Relaxed crystal structures

Ba3Bi2TeO9 (P-3c1), relaxed in r2SCAN:
{"group": "P-3c1", "cell": {"a": 6.211, "c": 14.811}, "sites": [["Ba", "2a", 0, 0, 0.25], ["Ba", "4d", "1/3", "2/3", 0.0813], ["Bi", "4d", "1/3", "2/3", 0.3327], ["Te", "2b", 0, 0, 0], ["O", "6f", 0.4457, 0, 0.25], ["O", "12g", 0.0752, 0.2848, 0.9249]]}

Ba2YBiO6 (C2/m), relaxed in r2SCAN:
{"group": "C2/m", "cell": {"a": 10.511, "b": 6.072, "c": 6.104, "beta": 125.38}, "sites": [["Ba", "4i", 0.2494, 0, 0.7467], ["Y", "2a", 0, 0, 0], ["Bi", "2d", 0, 0.5, 0.5], ["O", "4i", 0.2577, 0, 0.2047], ["O", "8j", 0.028, 0.2565, 0.2862]]}
